Relaxed point defects in In2TeS (R3m)

Each is one defect in a periodic cell, named by the atoms that it adds and removes. Nearby atoms may have rearranged, and its site needn't be the most stable one. Unless it was free, the lattice is the bulk crystal's, which may come from another functional.

In in place of one S atom (In25S11Te12, charge -2, atomic moments summing to 0.5 μB), loosely relaxed in r2SCAN+rVV10:
48
Lattice="-8.2007 2.3673 -8.4961 -2.0502 -8.2856 -8.4961 -10.2508 1.1837 8.4961" pbc="T T T"
In -10.349 -6.012 -14.447
Te -8.217 -4.748 -13.046
Te -12.26 -4.768 -12.743
S -4.249 -7.074 -9.571
S -8.237 -0.191 -9.603
S -10.24 -3.582 -9.481
S -6.182 -3.576 -9.494
S -14.165 -3.499 -9.522
In -16.404 -4.715 -8.714
In -4.1 -4.746 -8.5
In -14.327 -1.166 -8.45
In -10.257 -1.193 -8.475
In -6.146 -1.197 -8.493
In -12.267 -4.726 -8.394
In -8.205 -4.72 -8.426
In -16.281 -4.786 -5.89
In -4.065 -4.753 -5.71
In -14.352 -1.19 -5.662
In -10.227 -1.16 -5.707
In -6.141 -1.159 -5.7
In -12.303 -4.703 -5.612
In -8.192 -4.736 -5.643
Te -14.39 -3.551 -4.163
Te -2.033 -3.58 -4.199
Te -6.115 -3.543 -4.213
Te -16.436 -0.041 -4.199
Te -12.282 0.015 -4.215
Te -8.193 0.026 -4.214
Te -4.127 0.036 -4.182
Te -8.172 -7.103 -4.132
Te -10.221 -3.519 -4.14
In -10.236 -5.881 -1.727
S -12.426 -2.273 -1.091
S -14.325 1.06 -1.056
S -4.103 -2.361 -1.027
S -8.074 -2.193 -0.988
S -6.207 1.249 -1.007
S -10.269 1.197 -0.929
In -10.246 -3.535 -0.237
In -4.147 0.021 -0.003
In -12.345 -0.027 0.075
In -8.188 0.073 0.115
In -10.263 -3.449 2.589
In -12.337 -0.006 2.846
In -4.092 0.004 2.776
In -8.192 -0.001 2.893
Te -10.276 1.192 4.348
In -10.222 1.152 8.221

Te in place of one In atom (In23S12Te13, charge +1), loosely relaxed in r2SCAN+rVV10:
48
Lattice="-8.2007 2.3673 -8.4961 -2.0502 -8.2856 -8.4961 -10.2508 1.1837 8.4961" pbc="T T T"
Te -10.27 -5.015 -15.127
Te -8.382 -4.882 -13.082
Te -12.165 -4.814 -13.079
S -14.298 -3.574 -9.563
S -8.224 -0.164 -9.588
S -10.266 -3.559 -9.468
S -6.207 -3.489 -9.513
S -4.15 -7.073 -9.375
In -16.277 -4.827 -8.51
In -14.363 -1.227 -8.453
In -12.288 -4.714 -8.408
In -8.199 -4.712 -8.423
In -10.287 -1.202 -8.354
In -6.151 -1.167 -8.349
In -16.311 -4.833 -5.741
In -4.193 -4.598 -5.678
In -14.351 -1.207 -5.656
In -8.204 -4.694 -5.637
In -12.325 -4.53 -5.622
In -10.104 -1.063 -5.558
In -6.296 -1.03 -5.544
Te -12.31 -0.007 -4.182
Te -8.108 -7.064 -4.138
Te -2.057 -3.624 -4.136
Te -14.455 -3.542 -4.097
Te -10.242 -3.512 -4.12
Te -6.194 -3.476 -4.124
Te -16.353 0.033 -4.123
Te -4.081 -0.007 -4.127
Te -8.218 0.203 -4.053
S -6.158 1.248 -1.076
S -8.16 -2.359 -1.018
S -4.115 -2.429 -1.021
S -12.296 -2.328 -1.046
S -14.348 1.122 -1.02
S -10.257 1.214 -0.947
S -10.233 -5.926 -0.758
In -14.361 -3.418 0.045
In -4.205 -0.068 -0.032
In -8.159 0.02 -0.027
In -10.247 -3.413 0.074
In -12.289 0 0.052
In -4.174 -0.085 2.735
In -10.188 -3.458 2.847
In -12.401 -0.112 2.843
In -8.009 -0.038 2.787
Te -10.217 1.195 4.135
In -10.258 1.105 7.035

Te in place of one In atom (In23S12Te13, charge +3), loosely relaxed in r2SCAN+rVV10:
48
Lattice="-8.2007 2.3673 -8.4961 -2.0502 -8.2856 -8.4961 -10.2508 1.1837 8.4961" pbc="T T T"
Te -10.21 -5.892 -14.002
Te -12.333 -4.757 -12.602
Te -8.126 -4.689 -12.61
S -4.207 -7.05 -9.596
S -8.218 -0.091 -9.559
S -14.33 -3.572 -9.536
S -10.26 -3.581 -9.539
S -6.172 -3.56 -9.495
In -16.361 -4.781 -8.503
In -10.313 -1.208 -8.536
In -8.22 -4.753 -8.45
In -12.287 -4.721 -8.442
In -10.318 -1.199 -5.753
In -16.332 -4.783 -5.716
In -8.222 -4.755 -5.674
In -4.103 -4.707 -5.699
In -12.283 -4.549 -5.659
In -14.371 -1.19 -5.699
In -6.103 -1.206 -5.713
Te -6.168 -3.558 -4.184
Te -12.304 -0.018 -4.192
Te -8.104 -7.096 -4.132
Te -2.063 -3.585 -4.149
Te -14.389 -3.529 -4.144
Te -10.196 -3.488 -4.128
Te -16.397 -0.045 -4.119
Te -8.231 -0.027 -4.142
Te -4.133 0.011 -4.147
S -4.138 -2.388 -1.077
S -14.343 1.167 -1.055
S -10.168 -5.86 -1.022
S -12.323 -2.348 -1.047
S -8.212 -2.336 -1.048
S -6.168 1.179 -1.031
S -10.239 1.188 -0.942
In -6.177 -3.562 -0.001
In -14.344 -3.534 0.007
In -10.271 -3.484 -0.002
In -16.374 0.005 -0.003
In -12.302 0 0.028
In -4.132 -0.047 -0.027
In -8.178 -0.006 0.056
In -10.248 -3.456 2.787
In -12.412 -0.065 2.82
In -8.021 -0.09 2.841
In -4.116 -0.069 2.758
Te -10.214 1.197 4.122
In -10.251 1.196 7.016

Te in place of one In atom (In23S12Te13, charge -1), loosely relaxed in r2SCAN+rVV10:
48
Lattice="-8.2007 2.3673 -8.4961 -2.0502 -8.2856 -8.4961 -10.2508 1.1837 8.4961" pbc="T T T"
In -10.413 -6.011 -14.645
Te -8.338 -4.809 -13.143
Te -12.262 -4.79 -12.902
S -4.487 -6.736 -9.469
S -10.251 -3.666 -9.519
S -14.164 -3.548 -9.532
S -6.144 -3.544 -9.523
S -8.085 -0.506 -9.456
In -16.303 -4.651 -8.569
In -10.297 -1.284 -8.484
In -12.244 -4.777 -8.392
In -8.174 -4.715 -8.433
In -16.31 -4.777 -5.802
In -14.338 -1.179 -5.738
In -10.325 -1.249 -5.725
In -12.292 -4.756 -5.605
In -8.179 -4.718 -5.63
In -4.079 -4.642 -5.612
In -6.036 -1.224 -5.613
Te -8.221 0.052 -4.429
Te -14.38 -3.521 -4.204
Te -16.386 -0.046 -4.199
Te -12.304 -0.002 -4.2
Te -8.183 -7.102 -4.146
Te -6.15 -3.557 -4.078
Te -1.978 -3.556 -4.143
Te -10.246 -3.535 -4.139
Te -4.071 0.062 -4.12
S -9.833 -5.679 -1.2
S -4.104 -2.363 -1.065
S -12.282 -2.303 -1.001
S -8.105 -2.207 -1.049
S -14.294 1.174 -1.012
S -10.262 1.185 -0.989
S -6.261 1.25 -1.024
Te -0.774 -0.433 -0.389
In -10.122 -3.51 -0.08
In -6.121 -3.533 -0.034
In -4.212 0.02 0.009
In -14.352 -3.349 0.129
In -16.233 -0.095 0.124
In -12.282 0.02 0.087
In -8.215 0.067 0.098
In -10.229 -3.452 2.686
In -4.186 -0.032 2.77
In -12.28 0.02 2.885
In -8.204 0.004 2.885
Te -10.238 1.179 4.415

Te in place of one In atom (In23S12Te13, charge -3), loosely relaxed in r2SCAN+rVV10:
48
Lattice="-8.2007 2.3673 -8.4961 -2.0502 -8.2856 -8.4961 -10.2508 1.1837 8.4961" pbc="T T T"
In -10.279 -5.782 -13.772
Te -12.47 -4.655 -12.48
Te -8.089 -4.673 -12.472
S -4.805 -6.773 -10.181
S -8.224 -0.51 -9.98
S -10.268 -3.687 -9.487
S -14.224 -3.578 -9.374
S -6.056 -3.603 -9.403
In -10.12 -1.217 -8.613
In -6.291 -1.207 -8.634
In -3.966 -5.163 -8.505
In -8.128 -4.762 -8.5
In -16.468 -4.667 -8.542
In -12.247 -4.833 -8.397
Te -2.224 -7.87 -7.916
In -6.264 -1.118 -5.865
In -4.202 -4.811 -5.768
In -14.333 -1.107 -5.786
In -10.198 -1.15 -5.822
In -16.501 -4.69 -5.749
In -8.231 -4.719 -5.714
In -18.415 -1.263 -5.716
In -12.282 -4.813 -5.633
Te -8.154 -7.119 -4.266
Te -2.098 -3.62 -4.323
Te -14.365 -3.497 -4.338
Te -6.182 -3.466 -4.28
Te -12.254 0.035 -4.315
Te -4.201 -0.014 -4.339
Te -10.268 -3.481 -4.234
Te -16.368 -0.009 -4.216
Te -8.226 -0.037 -4.142
S -9.577 -5.591 -1.529
S -4.032 -2.387 -1.063
S -8.177 -2.28 -0.957
S -10.296 1.122 -0.999
S -14.344 1.166 -0.965
S -12.273 -2.462 -0.914
S -6.249 1.148 -0.921
In -3.902 0.043 -0.108
In -10.194 -3.755 -0.017
In -6.107 -3.498 -0.044
In -12.327 -0.069 0.062
In -8.242 0.013 0.118
In -4.007 0.056 2.684
In -12.273 0.016 2.844
In -8.282 0.043 2.892
Te -10.3 1.183 4.489

Te in place of one In atom (In23S12Te13, charge -5), loosely relaxed in r2SCAN+rVV10:
48
Lattice="-8.2007 2.3673 -8.4961 -2.0502 -8.2856 -8.4961 -10.2508 1.1837 8.4961" pbc="T T T"
Te -9.929 -5.687 -15.87
In -10.108 -5.825 -13.21
Te -12.491 -4.643 -12.408
Te -8.026 -4.648 -11.816
S -8.26 -0.489 -9.955
S -4.572 -6.891 -9.947
S -14.302 -3.448 -9.517
S -5.917 -3.397 -9.355
S -10.529 -3.514 -9.338
In -8.198 -4.765 -8.928
In -16.543 -4.615 -8.67
In -10.187 -1.096 -8.567
In -14.281 -1.131 -8.462
In -12.465 -4.772 -8.39
In -8.16 -4.721 -6.084
In -16.742 -4.269 -5.898
In -4.025 -4.936 -5.828
In -18.194 -1.63 -5.821
In -10.173 -1.043 -5.787
In -6.278 -1.042 -5.831
In -12.137 2.351 -5.76
In -14.285 -1.135 -5.683
In -12.426 -4.817 -5.645
Te -1.918 -3.71 -4.492
Te -10.212 -3.548 -4.488
Te -6.118 -3.534 -4.5
Te -4.187 0.225 -4.534
Te -8.165 -7.057 -4.445
Te -14.417 -3.517 -4.25
Te -16.365 -0.046 -4.173
Te -12.23 0.018 -4.187
Te -8.216 -0.204 -3.944
S -9.805 -5.682 -1.689
S -12.31 -2.396 -1.087
S -4.07 -2.357 -1.093
S -14.372 1.192 -1.072
S -8.136 -2.389 -0.952
S -10.291 1.148 -0.983
S -6.247 0.874 -0.838
In -10.274 -3.807 -0.126
In -14.293 -3.735 -0.085
In -16.545 0.163 -0.084
In -12.391 -0.063 -0.043
In -3.972 0 -0.05
In -8.309 -0.132 0.149
In -12.334 -0.013 2.738
In -8.321 -0.048 2.899
Te -10.359 1.139 4.413

Te in place of one In atom (In23S12Te13, charge +2, atomic moments summing to 0.6 μB), loosely relaxed in r2SCAN+rVV10:
48
Lattice="-8.2007 2.3673 -8.4961 -2.0502 -8.2856 -8.4961 -10.2508 1.1837 8.4961" pbc="T T T"
Te -10.279 -5.063 -15.132
Te -8.386 -4.931 -13.081
Te -12.169 -4.844 -13.061
S -14.295 -3.552 -9.58
S -8.214 -0.154 -9.603
S -10.259 -3.545 -9.471
S -6.191 -3.499 -9.494
S -4.158 -7.079 -9.379
In -16.265 -4.819 -8.527
In -14.371 -1.21 -8.467
In -12.29 -4.701 -8.423
In -8.202 -4.713 -8.427
In -10.281 -1.185 -8.398
In -6.143 -1.159 -8.393
In -16.289 -4.834 -5.757
In -4.194 -4.598 -5.652
In -14.364 -1.203 -5.665
In -8.213 -4.698 -5.641
In -12.326 -4.509 -5.634
In -10.168 -1.066 -5.603
In -6.216 -1.042 -5.593
Te -12.324 0.001 -4.178
Te -8.108 -7.047 -4.105
Te -2.05 -3.634 -4.13
Te -14.455 -3.535 -4.103
Te -10.234 -3.483 -4.121
Te -6.215 -3.458 -4.113
Te -16.355 0.011 -4.098
Te -4.061 -0.006 -4.123
Te -8.199 0.149 -4.054
S -6.181 1.241 -1.056
S -4.118 -2.418 -1.026
S -12.296 -2.342 -1.023
S -8.185 -2.313 -1.011
S -14.339 1.124 -1.028
S -10.25 1.215 -0.934
S -10.227 -5.932 -0.783
In -4.211 -0.063 -0.031
In -8.171 0.041 0.048
In -14.356 -3.441 0.06
In -10.248 -3.438 0.071
In -12.286 -0.001 0.054
In -4.201 -0.071 2.738
In -12.384 -0.116 2.843
In -8.012 -0.041 2.846
In -10.182 -3.475 2.863
Te -10.219 1.22 4.137
In -10.262 1.117 7.019

Te in place of one In atom (In23S12Te13, charge -2, atomic moments summing to 0.6 μB), relaxed in r2SCAN+rVV10:
48
Lattice="-8.2007 2.3673 -8.4961 -2.0502 -8.2856 -8.4961 -10.2508 1.1837 8.4961" pbc="T T T"
In -10.308 -5.999 -14.013
Te -8.184 -4.734 -12.725
Te -12.365 -4.721 -12.623
S -4.694 -6.71 -10.043
S -8.197 -0.401 -9.795
S -10.264 -3.642 -9.51
S -14.205 -3.539 -9.459
S -6.163 -3.505 -9.487
In -4.125 -4.817 -8.58
In -8.182 -4.754 -8.487
In -16.382 -4.632 -8.535
In -10.182 -1.215 -8.519
In -6.202 -1.16 -8.515
In -12.247 -4.782 -8.408
Te -8.759 2.122 -8.18
In -4.08 -4.828 -5.796
In -16.393 -4.731 -5.755
In -14.32 -1.136 -5.755
In -8.212 -4.731 -5.697
In -10.218 -1.192 -5.74
In -6.183 -1.165 -5.746
In -12.283 -4.786 -5.631
Te -6.097 -3.563 -4.287
Te -2.061 -3.603 -4.282
Te -14.355 -3.499 -4.271
Te -12.269 0.037 -4.268
Te -8.188 -7.102 -4.198
Te -10.25 -3.532 -4.191
Te -16.384 -0.034 -4.216
Te -4.143 0.004 -4.249
Te -8.205 -0.103 -4.102
S -9.776 -5.663 -1.336
S -12.275 -2.364 -0.987
S -4.027 -2.359 -1.042
S -8.126 -2.245 -0.993
S -14.338 1.204 -0.981
S -10.278 1.164 -0.991
S -6.223 1.185 -0.957
In -10.142 -3.599 -0.062
In -6.088 -3.493 -0.027
In -3.885 0.052 -0.041
In -12.314 -0.013 0.055
In -8.207 0.06 0.106
In -10.223 -3.562 2.727
In -4.104 0.047 2.73
In -12.283 0.013 2.84
In -8.253 0.021 2.887
Te -10.286 1.18 4.44

S in place of one In atom (In23S13Te12, charge +1), loosely relaxed in r2SCAN+rVV10:
48
Lattice="-8.2007 2.3673 -8.4961 -2.0502 -8.2856 -8.4961 -10.2508 1.1837 8.4961" pbc="T T T"
S -10.091 -6.079 -14.666
Te -8.575 -4.838 -13.127
Te -12.282 -4.696 -12.361
S -10.189 -3.595 -9.56
S -6.096 -3.677 -9.515
S -14.333 -3.506 -9.536
S -8.15 -0.118 -9.546
S -4.029 -7.15 -9.394
In -10.308 -1.232 -8.58
In -16.327 -4.762 -8.546
In -12.275 -4.737 -8.523
In -8.167 -4.767 -8.42
In -4.063 -4.767 -8.299
In -16.452 -4.758 -5.782
In -10.427 -1.182 -5.82
In -6.028 -1.227 -5.796
In -12.33 -4.682 -5.714
In -14.374 -1.159 -5.699
In -8.221 -4.739 -5.642
In -4.126 -4.843 -5.486
In -12.137 2.445 -5.492
Te -8.212 0.217 -4.678
Te -8.212 -7.106 -4.157
Te -14.451 -3.555 -4.239
Te -10.265 -3.456 -4.213
Te -6.217 -3.472 -4.15
Te -2.068 -3.462 -4.173
Te -16.485 -0.12 -4.182
Te -12.328 -0.02 -4.159
Te -4.156 0.066 -4.167
S -10.17 -5.867 -1.071
S -8.196 -2.306 -1.087
S -14.307 1.165 -1.125
S -12.374 -2.361 -1.016
S -4.125 -2.316 -1.037
S -10.211 1.152 -1.004
S -6.093 1.15 -0.943
In -10.255 -3.454 -0.078
In -16.281 -0.102 -0.07
In -6.17 -3.515 0.006
In -12.288 0.011 0.025
In -8.17 -0.004 0.086
In -4.067 -0.034 0.2
In -10.365 -3.412 2.689
In -12.341 0.082 2.821
In -8.194 -0.047 2.874
Te -10.248 1.232 4.292
In -10.109 1.096 8.13

S in place of one In atom (In23S13Te12, charge -1), relaxed in r2SCAN+rVV10:
48
Lattice="-8.2007 2.3673 -8.4961 -2.0502 -8.2856 -8.4961 -10.2508 1.1837 8.4961" pbc="T T T"
Te -8.336 -4.836 -12.63
Te -12.347 -4.657 -12.308
S -8.157 -0.206 -9.727
S -4.127 -7.12 -9.562
S -10.248 -3.605 -9.579
S -6.05 -3.677 -9.514
S -14.408 -3.531 -9.459
In -12.31 -4.757 -8.553
In -8.189 -4.79 -8.554
In -10.248 -1.233 -8.528
In -16.379 -4.785 -8.36
In -14.367 -1.17 -8.444
In -4.068 -4.847 -8.296
S -8.979 2.088 -6.604
In -6.069 -1.057 -5.903
In -12.281 -4.679 -5.757
In -8.192 -4.748 -5.763
In -10.167 -1.158 -5.759
In -14.3 -1.168 -5.675
In -16.505 -4.681 -5.574
In -18.479 -1.34 -5.567
In -12.076 2.473 -5.566
In -4.131 -4.856 -5.484
Te -8.148 0.612 -4.863
Te -10.21 -3.509 -4.255
Te -6.253 -3.357 -4.295
Te -8.169 -7.061 -4.198
Te -14.321 -3.554 -4.223
Te -2.049 -3.512 -4.197
Te -16.373 -0.064 -4.182
Te -12.217 -0.001 -4.239
Te -4.119 -0.013 -4.188
S -14.251 1.194 -1.085
S -10.21 -5.96 -0.997
S -8.24 -2.387 -0.99
S -4.114 -2.347 -0.992
S -10.216 1.111 -1.001
S -6.157 1.097 -1.007
S -12.312 -2.435 -0.914
In -16.293 -0.081 -0.159
In -12.275 -0.035 0.04
In -10.248 -3.591 0.144
In -8.186 -0.047 0.101
In -4.073 -0.013 0.141
In -12.307 0.018 2.818
In -8.144 -0.038 2.877
Te -10.23 1.229 4.257
In -10.228 1.005 8.057

S in place of one In atom (In23S13Te12, charge -3), relaxed in r2SCAN+rVV10:
48
Lattice="-8.2007 2.3673 -8.4961 -2.0502 -8.2856 -8.4961 -10.2508 1.1837 8.4961" pbc="T T T"
In -10.252 -5.537 -14.079
Te -12.436 -4.689 -12.6
Te -8.097 -4.697 -12.554
S -4.767 -6.885 -10.059
S -8.25 -0.243 -9.686
S -10.255 -3.728 -9.545
S -6.098 -3.661 -9.488
S -14.175 -3.616 -9.373
In -10.209 -1.284 -8.654
In -6.264 -1.299 -8.67
In -16.397 -4.727 -8.567
In -8.13 -4.772 -8.509
In -3.922 -5.244 -8.423
In -12.21 -4.86 -8.376
In -10.304 -1.231 -5.886
In -6.153 -1.178 -5.916
In -16.46 -4.722 -5.769
In -14.364 -1.136 -5.763
In -8.212 -4.706 -5.717
In -4.242 -4.713 -5.719
In -18.334 -1.167 -5.66
In -12.234 -4.805 -5.604
Te -8.237 0.147 -4.564
Te -8.126 -7.12 -4.297
Te -2.083 -3.625 -4.261
Te -14.353 -3.534 -4.316
Te -12.262 -0.006 -4.297
Te -4.195 -0.015 -4.307
Te -10.225 -3.47 -4.19
Te -6.228 -3.435 -4.202
Te -16.324 0.016 -4.113
S -9.451 -5.589 -1.525
S -4.13 -2.434 -1.085
S -8.24 -2.332 -0.953
S -14.316 1.113 -0.986
S -10.308 1.087 -0.962
S -12.3 -2.493 -0.874
S -6.311 1.116 -0.916
In -4.088 -0.008 -0.137
In -6.2 -3.531 -0.041
In -10.385 -3.983 0.103
In -12.334 -0.116 0.103
In -8.287 -0.084 0.13
S -12.243 -5.926 0.647
In -4.032 -0.018 2.659
In -12.262 0.007 2.891
In -8.274 0.022 2.906
Te -10.272 1.186 4.51
